Computed properties of BaSr3Mg2Sb4 (Cm)

This crystal was derived from Ba2MgP2 (Cmc21; itself a constructed crystal) by replacing 75% of the Ba by Sr in an ordered pattern, then replacing P by Sb.

Our DFT code relaxed the cell in r2SCAN, with our DFT code's soft PAW datasets, plane waves to 500 eV, Gaussian smearing of 0.02 eV. That geometry also served for G0W0@r2SCAN (VASP). A copy was also relaxed with PBEsol (our DFT code).

Computing times, on virtual CPUs of a shared AMD EPYC server
Method | k-points | One run
r2SCAN (our DFT code) | 6×3×6 | 2.1 min on 1 CPU
PBEsol (our DFT code) | 6×3×6 | 83 s on 1 CPU
GLLB-SC (GPAW) | 6×3×6 | not given
HSE06 (our DFT code) | 3×2×3 | 58 s on 2 CPUs
sX-LDA (VASP) | 3×2×3 | not given
G0W0@r2SCAN (VASP) | 3×2×3 | not given
evGW@r2SCAN (VASP) | 2×1×2 | not given
One run is the wall time to compute the 10-atom cell from scratch, at fixed geometry with those k-points, plus any analysis of its bands, orbitals and charges, which differs between methods.

The G0W0@r2SCAN gap is rough, as its basis and k-mesh aren't fully converged. Spin-orbit coupling is left out of the properties listed below, though the crystal holds Sb.

The crystal is monoclinic (Cm). Its primitive cell in fractional coordinates:
a, b, c = 4.793, 8.366, 9.2 Å; α, β, γ = 90.46°, 74.9°, 90°
Mg 0.4064 0.6469 0.1871
Mg 0.5952 0.1481 0.8096
Sb 0.1721 0.2284 0.6559
Sb 0.8262 0.7249 0.3476
Sb 0.4383 0.3019 0.1233
Sb 0.5644 0.7868 0.8711
Sr 0.035 0.4981 0.93
Sr 0.2033 0.834 0.5933
Sr 0.7954 0.3391 0.4092
Ba 0.9636 0.0001 0.0728

At 0 K, r2SCAN finds no imaginary vibration at the zone centre.

Property | Method and value
Band gap (eV) | r2SCAN gives 1.26, G0W0@r2SCAN gives 1.70, PBEsol gives 0.82
Formation energy (eV/atom) | r2SCAN gives −1.123, PBEsol gives −0.934
Volume per atom (Å³) | r2SCAN gives 35.62, PBEsol gives 34.30
Mean static permittivity | r2SCAN gives 14.5

In r2SCAN the gap is indirect; the valence edge is mainly Sb p. evGW@r2SCAN tends to overestimate gaps. The self-consistent evGW@r2SCAN in the program VASP gives a band gap of 1.62 eV. Local-orbital rev-vdW-DF2 in the program CP2K has no result, as it failed a test of convergence. LMBJ in the program VASP has no result, as it failed a test of convergence.